Relaxed surfaces of TiSi2 (P6222)

Miller indices refer to the conventional cell with roughly a = 4.7 Å, c = 6.5 Å. A slab's termination, or an adsorbate's site, needn't be the most stable one. Unless it was free, the lattice is the bulk crystal's, which may come from another functional.

A (21-30) slab (42 Si and 21 Ti atoms), relaxed in r2SCAN with the first 24 atoms held:
63
Lattice="6.5552 0 0 0 12.456 0 0 0 25.7837" pbc="T T F"
Ti 0 4.893 10.954
Ti 4.37 11.121 10.954
Si 2.185 9.759 11.179
Si 4.37 8.466 11.428
Si 0 2.183 11.475
Ti 2.185 7.118 11.724
Si 4.37 5.769 12.021
Si 0 12.052 11.973
Si 2.185 4.476 12.27
Ti 4.37 3.114 12.495
Ti 0 9.342 12.495
Si 2.185 1.752 12.72
Si 4.37 0.459 12.969
Si 0 6.632 13.016
Ti 2.185 11.566 13.265
Si 0 4.045 13.514
Si 4.37 10.218 13.562
Si 2.185 8.925 13.811
Ti 0 1.335 14.036
Ti 4.37 7.563 14.036
Si 2.185 6.201 14.261
Si 4.37 4.907 14.51
Si 0 11.08 14.557
Ti 2.185 3.559 14.806
Si 6.173 10.758 7.721
Ti 4.292 2.162 8.037
Ti 6.524 8.292 7.964
Si 2.157 0.919 8.11
Si 0.155 5.637 8.422
Si 4.243 12.074 8.484
Ti 2.078 10.702 8.649
Si 6.408 3.18 8.84
Si 4.35 9.28 8.929
Si 2.149 8.079 9.203
Ti 6.513 0.421 9.334
Ti 4.439 6.683 9.457
Si 2.218 5.427 9.732
Si 4.324 3.972 9.914
Si 0.021 10.112 10.013
Ti 2.162 2.646 10.134
Si 4.344 1.301 10.532
Si 6.554 7.585 10.459
Si 2.159 0.035 10.715
Si 0.054 8.537 14.94
Si 4.358 2.202 15.055
Si 2.219 0.933 15.31
Ti 6.53 5.811 15.631
Ti 4.384 11.998 15.551
Si 2.13 10.721 15.69
Si 6.531 3.174 16.097
Si 4.357 9.376 16.106
Ti 2.08 7.964 16.388
Si 4.211 6.522 16.519
Si 0.046 0.449 16.617
Si 2.11 5.199 16.9
Ti 4.285 3.958 17.079
Si 2.103 2.548 17.223
Si 6.129 7.858 17.194
Ti 0.088 10.32 17.153
Si 4.443 1.37 17.419
Ti 2.269 0.006 17.825
Si 2.562 9.951 17.921
Si 4.592 11.415 18.192
